Relaxed point defects in SiC (R3m)

Each is one defect in a periodic cell, named by the atoms that it adds and removes. Nearby atoms may have rearranged, and its site needn't be the most stable one. Unless it was free, the lattice is the bulk crystal's, which may come from another functional.

One interstitial F atom (C272FSi272, charge +1), loosely relaxed in r2SCAN:
545
Lattice="-12.3111 0 0 -6.1555 -10.6617 0 -6.1555 3.5539 42.819" pbc="T T T"
C -17.384 -8.264 1.643
F -16.076 -7.509 1.709
C -10.729 -8.004 1.823
C -7.752 -8.024 1.805
C -12.267 -5.308 1.843
C -9.208 -5.33 1.832
C -6.125 -5.346 1.832
C -7.683 -2.661 1.831
C -4.612 -2.674 1.835
C -13.832 -2.63 1.823
C -10.755 -2.65 1.832
C -12.36 -0.043 1.805
C -9.228 0.029 1.831
C -6.157 0.004 1.834
C -3.093 -0.013 1.823
C -13.7 -7.965 1.862
C -15.285 -5.222 1.862
Si -16.987 -9.892 2.461
Si -13.828 -9.751 2.486
Si -10.768 -9.776 2.463
Si -7.722 -9.793 2.457
Si -12.189 -7.091 2.476
Si -9.233 -7.108 2.46
Si -6.283 -7.106 2.462
Si -13.773 -4.351 2.475
Si -10.733 -4.423 2.468
Si -7.675 -4.436 2.465
Si -4.583 -4.441 2.486
Si -12.308 -1.783 2.46
Si -9.215 -1.767 2.465
Si -6.146 -1.775 2.466
Si -3.075 -1.777 2.464
Si -14.908 -6.834 2.657
C -16.913 -9.768 4.339
C -6.14 -7.103 4.34
C -13.831 -9.759 4.373
C -10.757 -9.766 4.359
C -7.684 -9.771 4.351
C -15.322 -7.073 4.403
C -12.27 -7.091 4.371
C -9.21 -7.101 4.356
C -13.813 -4.42 4.371
C -10.743 -4.429 4.361
C -7.672 -4.436 4.358
C -4.592 -4.438 4.373
C -12.291 -1.765 4.355
C -9.213 -1.766 4.358
C -6.138 -1.771 4.36
C -3.061 -1.773 4.359
Si -16.904 -7.986 4.954
Si -13.79 -7.998 5.03
Si -10.739 -7.992 4.998
Si -7.679 -7.996 4.987
Si -15.357 -5.283 5.03
Si -12.274 -5.312 5.002
Si -9.209 -5.322 4.989
Si -6.136 -5.321 4.989
Si -10.75 -2.652 4.989
Si -7.675 -2.657 4.988
Si -4.6 -2.654 4.993
Si -13.827 -2.643 4.998
Si -12.301 0.009 4.987
Si -9.213 0.008 4.988
Si -6.134 0.005 4.993
Si -3.065 0.005 4.988
C -16.899 -7.983 6.844
C -13.818 -7.988 6.893
C -10.748 -7.99 6.878
C -7.672 -7.99 6.868
C -15.362 -5.312 6.893
C -12.286 -5.32 6.88
C -9.212 -5.324 6.872
C -6.135 -5.326 6.87
C -13.829 -2.652 6.878
C -10.752 -2.655 6.872
C -7.676 -2.658 6.871
C -4.597 -2.657 6.876
C -12.291 0.011 6.868
C -9.216 0.01 6.869
C -6.135 0.007 6.875
C -3.059 0.007 6.872
Si -18.441 -8.873 7.5
Si -15.367 -8.876 7.506
Si -12.282 -8.881 7.521
Si -9.21 -8.879 7.511
Si -16.906 -6.209 7.506
Si -13.822 -6.206 7.521
Si -10.747 -6.211 7.513
Si -7.674 -6.212 7.508
Si -15.368 -3.535 7.521
Si -12.289 -3.541 7.514
Si -9.214 -3.546 7.508
Si -6.137 -3.546 7.508
Si -13.83 -0.876 7.512
Si -10.753 -0.879 7.508
Si -7.675 -0.88 7.508
Si -4.597 -0.88 7.512
C -18.445 -8.875 9.39
C -15.371 -8.876 9.394
C -12.29 -8.879 9.405
C -9.213 -8.878 9.399
C -16.909 -6.212 9.394
C -13.83 -6.211 9.404
C -10.753 -6.212 9.401
C -7.676 -6.212 9.396
C -15.371 -3.543 9.405
C -12.293 -3.545 9.401
C -9.216 -3.547 9.397
C -6.138 -3.547 9.397
C -13.832 -0.879 9.399
C -10.755 -0.88 9.396
C -7.677 -0.881 9.397
C -4.599 -0.881 9.4
Si -16.91 -7.989 10.026
Si -13.832 -7.99 10.029
Si -10.753 -7.99 10.031
Si -7.676 -7.99 10.025
Si -15.372 -5.323 10.029
Si -12.292 -5.323 10.031
Si -9.216 -5.324 10.028
Si -6.139 -5.325 10.026
Si -13.832 -2.657 10.031
Si -10.755 -2.658 10.028
Si -7.679 -2.659 10.027
Si -4.602 -2.658 10.031
Si -12.293 0.008 10.026
Si -9.217 0.007 10.026
Si -6.139 0.005 10.031
Si -3.061 0.007 10.029
C -16.913 -7.991 11.908
C -13.836 -7.991 11.91
C -10.757 -7.991 11.912
C -7.679 -7.991 11.908
C -15.375 -5.325 11.91
C -12.296 -5.325 11.912
C -9.218 -5.325 11.91
C -6.141 -5.326 11.909
C -13.835 -2.659 11.912
C -10.757 -2.659 11.91
C -7.68 -2.66 11.91
C -4.603 -2.66 11.912
C -12.296 0.007 11.908
C -9.219 0.006 11.909
C -6.142 0.005 11.912
C -3.064 0.005 11.911
Si -18.453 -7.104 12.545
Si -15.376 -7.103 12.545
Si -12.298 -7.104 12.546
Si -9.219 -7.104 12.545
Si -16.915 -4.438 12.546
Si -13.837 -4.438 12.546
Si -10.758 -4.438 12.546
Si -7.681 -4.438 12.545
Si -15.376 -1.772 12.547
Si -12.297 -1.771 12.546
Si -9.22 -1.772 12.545
Si -6.143 -1.773 12.547
Si -13.837 0.893 12.545
Si -10.759 0.894 12.545
Si -7.682 0.893 12.546
Si -4.604 0.893 12.547
C -18.456 -7.105 14.434
C -15.379 -7.105 14.435
C -12.301 -7.105 14.435
C -9.222 -7.105 14.435
C -16.918 -4.439 14.435
C -13.84 -4.439 14.436
C -10.762 -4.439 14.436
C -7.684 -4.439 14.435
C -15.379 -1.774 14.436
C -12.301 -1.773 14.435
C -9.223 -1.774 14.435
C -6.146 -1.774 14.436
C -13.84 0.892 14.435
C -10.762 0.892 14.434
C -7.684 0.892 14.435
C -4.606 0.891 14.436
Si -16.917 -7.993 15.063
Si -13.84 -7.993 15.063
Si -10.761 -7.993 15.063
Si -7.683 -7.993 15.063
Si -15.378 -5.327 15.063
Si -12.3 -5.327 15.063
Si -9.222 -5.327 15.063
Si -6.145 -5.327 15.063
Si -13.839 -2.662 15.063
Si -10.761 -2.662 15.063
Si -7.684 -2.662 15.063
Si -4.606 -2.662 15.063
Si -12.3 0.004 15.063
Si -9.223 0.004 15.063
Si -6.145 0.004 15.063
Si -3.067 0.004 15.063
C -19.997 -7.995 16.947
C -16.92 -7.995 16.947
C -13.842 -7.995 16.947
C -10.764 -7.995 16.947
C -18.459 -5.33 16.947
C -15.381 -5.33 16.947
C -12.303 -5.33 16.947
C -9.225 -5.33 16.947
C -16.92 -2.664 16.948
C -13.842 -2.664 16.947
C -10.764 -2.664 16.947
C -7.687 -2.664 16.947
C -15.381 0.001 16.947
C -12.303 0.002 16.947
C -9.226 0.001 16.947
C -6.148 0.001 16.947
Si -18.458 -8.883 17.581
Si -15.381 -8.883 17.58
Si -12.303 -8.883 17.581
Si -9.225 -8.883 17.581
Si -16.92 -6.218 17.581
Si -13.842 -6.218 17.581
Si -10.764 -6.218 17.581
Si -7.686 -6.218 17.581
Si -15.381 -3.552 17.581
Si -12.303 -3.552 17.58
Si -9.225 -3.552 17.581
Si -6.147 -3.552 17.581
Si -13.842 -0.887 17.581
Si -10.764 -0.887 17.58
Si -7.686 -0.887 17.581
Si -4.609 -0.887 17.581
C -18.462 -8.885 19.473
C -15.384 -8.885 19.472
C -12.306 -8.885 19.473
C -9.228 -8.885 19.473
C -16.923 -6.22 19.472
C -13.845 -6.22 19.472
C -10.767 -6.22 19.472
C -7.69 -6.22 19.473
C -15.384 -3.554 19.472
C -12.306 -3.554 19.472
C -9.228 -3.554 19.472
C -6.151 -3.554 19.472
C -13.845 -0.889 19.472
C -10.767 -0.889 19.472
C -7.689 -0.889 19.472
C -4.612 -0.889 19.473
Si -20.002 -7.997 20.097
Si -16.924 -7.997 20.097
Si -13.846 -7.998 20.097
Si -10.769 -7.997 20.097
Si -18.463 -5.332 20.097
Si -15.385 -5.332 20.097
Si -12.307 -5.332 20.097
Si -9.23 -5.332 20.097
Si -16.924 -2.667 20.097
Si -13.846 -2.667 20.097
Si -10.768 -2.667 20.097
Si -7.691 -2.667 20.097
Si -15.385 -0.001 20.097
Si -12.307 -0.001 20.097
Si -9.23 -0.001 20.097
Si -6.152 -0.001 20.097
C -20.004 -7.998 21.984
C -16.926 -7.998 21.984
C -13.848 -7.998 21.984
C -10.77 -7.998 21.984
C -18.465 -5.333 21.984
C -15.387 -5.333 21.984
C -12.309 -5.333 21.984
C -9.231 -5.333 21.984
C -16.926 -2.668 21.984
C -13.848 -2.667 21.984
C -10.77 -2.668 21.984
C -7.693 -2.667 21.984
C -15.387 -0.002 21.984
C -12.309 -0.002 21.984
C -9.231 -0.002 21.984
C -6.154 -0.002 21.984
Si -18.466 -7.111 22.614
Si -15.388 -7.111 22.614
Si -12.31 -7.111 22.614
Si -9.233 -7.111 22.614
Si -16.927 -4.445 22.614
Si -13.849 -4.445 22.614
Si -10.772 -4.446 22.614
Si -7.694 -4.445 22.614
Si -15.388 -1.78 22.614
Si -12.31 -1.78 22.614
Si -9.233 -1.78 22.614
Si -6.155 -1.78 22.614
Si -13.849 0.885 22.614
Si -10.771 0.885 22.614
Si -7.694 0.885 22.614
Si -4.616 0.885 22.615
C -18.468 -7.112 24.508
C -15.39 -7.112 24.509
C -12.313 -7.112 24.509
C -9.235 -7.112 24.509
C -16.929 -4.447 24.508
C -13.851 -4.447 24.508
C -10.774 -4.447 24.508
C -7.696 -4.447 24.508
C -15.39 -1.781 24.508
C -12.313 -1.781 24.509
C -9.235 -1.781 24.508
C -6.157 -1.781 24.509
C -13.851 0.884 24.509
C -10.774 0.884 24.509
C -7.696 0.884 24.509
C -4.618 0.884 24.509
Si -20.006 -8 25.131
Si -16.929 -8 25.131
Si -13.851 -8 25.131
Si -10.773 -8 25.131
Si -18.468 -5.335 25.131
Si -15.39 -5.335 25.131
Si -12.312 -5.335 25.131
Si -9.234 -5.335 25.131
Si -16.929 -2.669 25.131
Si -13.851 -2.669 25.131
Si -10.773 -2.669 25.131
Si -7.695 -2.669 25.131
Si -15.39 -0.004 25.131
Si -12.312 -0.004 25.131
Si -9.234 -0.004 25.131
Si -6.157 -0.004 25.131
C -20.009 -8.002 27.02
C -16.931 -8.002 27.02
C -13.854 -8.002 27.02
C -10.776 -8.002 27.02
C -18.47 -5.337 27.02
C -15.392 -5.337 27.02
C -12.315 -5.337 27.02
C -9.237 -5.337 27.02
C -16.931 -2.671 27.02
C -13.853 -2.672 27.02
C -10.776 -2.671 27.02
C -7.698 -2.672 27.02
C -15.392 -0.006 27.02
C -12.315 -0.006 27.02
C -9.237 -0.006 27.02
C -6.159 -0.006 27.02
Si -20.009 -6.225 27.648
Si -16.931 -6.225 27.648
Si -13.853 -6.225 27.648
Si -10.775 -6.225 27.648
Si -18.47 -3.56 27.648
Si -15.392 -3.56 27.648
Si -12.314 -3.56 27.648
Si -9.237 -3.56 27.648
Si -16.931 -0.894 27.648
Si -13.853 -0.894 27.648
Si -10.776 -0.894 27.648
Si -7.698 -0.894 27.648
Si -15.392 1.771 27.648
Si -12.314 1.771 27.648
Si -9.237 1.771 27.648
Si -6.159 1.771 27.648
C -20.012 -6.227 29.544
C -16.934 -6.227 29.544
C -13.856 -6.227 29.544
C -10.779 -6.227 29.544
C -18.473 -3.561 29.544
C -15.395 -3.561 29.544
C -12.318 -3.561 29.544
C -9.239 -3.561 29.544
C -16.934 -0.896 29.544
C -13.856 -0.896 29.544
C -10.778 -0.896 29.544
C -7.701 -0.896 29.544
C -15.395 1.77 29.544
C -12.318 1.77 29.544
C -9.24 1.77 29.544
C -6.162 1.77 29.544
Si -20.013 -8.005 30.164
Si -16.936 -8.005 30.164
Si -13.858 -8.005 30.164
Si -10.78 -8.005 30.164
Si -18.474 -5.339 30.164
Si -15.397 -5.339 30.164
Si -12.319 -5.339 30.164
Si -9.241 -5.339 30.163
Si -16.935 -2.674 30.163
Si -13.858 -2.674 30.164
Si -10.78 -2.674 30.163
Si -7.702 -2.674 30.163
Si -15.396 -0.008 30.164
Si -12.319 -0.008 30.164
Si -9.241 -0.009 30.164
Si -6.163 -0.009 30.164
C -18.477 -5.34 32.055
C -15.399 -5.34 32.055
C -12.321 -5.34 32.055
C -9.243 -5.34 32.055
C -16.937 -2.674 32.055
C -13.86 -2.674 32.055
C -10.782 -2.674 32.055
C -7.704 -2.674 32.055
C -15.398 -0.009 32.056
C -12.321 -0.009 32.056
C -9.243 -0.009 32.055
C -6.165 -0.009 32.055
C -13.859 2.657 32.056
C -10.782 2.656 32.055
C -7.704 2.656 32.055
C -4.626 2.656 32.055
Si -21.555 -7.118 32.682
Si -18.478 -7.117 32.682
Si -15.4 -7.118 32.681
Si -12.322 -7.118 32.681
Si -20.017 -4.452 32.681
Si -16.94 -4.452 32.681
Si -13.861 -4.452 32.681
Si -10.783 -4.452 32.681
Si -18.478 -1.787 32.682
Si -15.4 -1.787 32.682
Si -12.322 -1.787 32.682
Si -9.244 -1.787 32.681
Si -16.939 0.879 32.682
Si -13.861 0.879 32.683
Si -10.783 0.878 32.682
Si -7.705 0.877 32.681
C -21.558 -7.119 34.58
C -18.48 -7.119 34.581
C -15.403 -7.12 34.578
C -12.326 -7.12 34.578
C -20.019 -4.453 34.58
C -16.944 -4.453 34.578
C -13.865 -4.454 34.578
C -10.786 -4.454 34.579
C -18.48 -1.788 34.58
C -15.403 -1.788 34.58
C -12.324 -1.788 34.58
C -9.247 -1.789 34.58
C -16.941 0.877 34.58
C -13.863 0.878 34.581
C -10.785 0.877 34.581
C -7.708 0.875 34.578
Si -21.557 -5.341 35.196
Si -18.481 -5.341 35.198
Si -15.406 -5.341 35.193
Si -12.325 -5.342 35.194
Si -20.018 -2.676 35.199
Si -16.941 -2.676 35.198
Si -13.864 -2.676 35.196
Si -10.785 -2.677 35.197
Si -18.48 -0.011 35.198
Si -15.402 -0.01 35.199
Si -12.324 -0.011 35.199
Si -9.246 -0.013 35.198
Si -16.941 2.654 35.196
Si -13.863 2.655 35.199
Si -10.786 2.654 35.198
Si -7.709 2.651 35.193
C -21.56 -5.342 37.09
C -18.484 -5.342 37.092
C -15.412 -5.342 37.082
C -12.33 -5.346 37.088
C -20.02 -2.677 37.094
C -16.943 -2.677 37.093
C -13.867 -2.677 37.089
C -10.786 -2.679 37.091
C -18.481 -0.013 37.093
C -15.403 -0.012 37.093
C -12.326 -0.013 37.094
C -9.249 -0.015 37.092
C -7.713 2.646 37.083
C -16.943 2.651 37.089
C -13.865 2.654 37.094
C -10.789 2.652 37.091
Si -23.097 -6.233 37.708
Si -20.022 -6.23 37.718
Si -16.947 -6.233 37.715
Si -13.878 -6.239 37.694
Si -21.558 -3.565 37.718
Si -18.481 -3.565 37.72
Si -15.404 -3.566 37.714
Si -12.327 -3.564 37.709
Si -20.019 -0.9 37.72
Si -16.941 -0.9 37.719
Si -13.864 -0.9 37.718
Si -10.787 -0.902 37.718
Si -18.482 1.765 37.714
Si -15.403 1.766 37.718
Si -12.327 1.765 37.719
Si -9.252 1.761 37.715
C -23.104 -6.232 39.608
C -20.025 -6.23 39.621
C -16.954 -6.235 39.614
C -13.893 -6.248 39.577
C -21.557 -3.565 39.622
C -18.48 -3.565 39.622
C -15.404 -3.569 39.615
C -12.329 -3.571 39.608
C -20.019 -0.9 39.622
C -16.94 -0.899 39.62
C -13.864 -0.902 39.618
C -10.788 -0.905 39.621
C -18.484 1.765 39.615
C -15.404 1.766 39.618
C -12.33 1.763 39.62
C -9.257 1.757 39.615
Si -15.416 -5.351 40.221
Si -12.366 -5.366 40.17
Si -21.563 -5.343 40.233
Si -18.487 -5.343 40.239
Si -20.017 -2.676 40.241
Si -16.94 -2.677 40.238
Si -13.866 -2.68 40.231
Si -10.788 -2.681 40.234
Si -18.479 -0.012 40.238
Si -15.402 -0.012 40.238
Si -12.327 -0.015 40.239
Si -9.251 -0.018 40.239
Si -10.793 2.649 40.236
Si -7.722 2.646 40.221
Si -16.945 2.653 40.231
Si -13.868 2.653 40.239
C -12.419 -5.397 42.028
C -15.426 -5.353 42.114
C -21.581 -5.332 42.148
C -18.49 -5.339 42.137
C -20.008 -2.67 42.143
C -16.933 -2.674 42.135
C -13.861 -2.681 42.129
C -10.79 -2.703 42.148
C -18.474 -0.006 42.135
C -15.396 -0.008 42.134
C -12.322 -0.016 42.136
C -9.249 -0.022 42.138
C -10.794 2.649 42.133
C -7.729 2.639 42.114
C -16.944 2.657 42.129
C -13.866 2.659 42.136
Si -10.919 -4.532 42.596
Si -16.942 -4.452 42.749
Si -13.9 -4.465 42.722
Si -7.707 0.875 42.749
Si -9.258 3.536 42.747
Si -6.197 3.515 42.723
Si -20.012 -4.435 42.769
Si -21.539 -1.792 42.769
Si -18.462 -1.778 42.763
Si -15.392 -1.784 42.756
Si -12.321 -1.794 42.753
Si -16.932 0.882 42.756
Si -13.857 0.881 42.756
Si -10.785 0.873 42.759
Si -15.406 3.548 42.753
Si -12.327 3.545 42.759
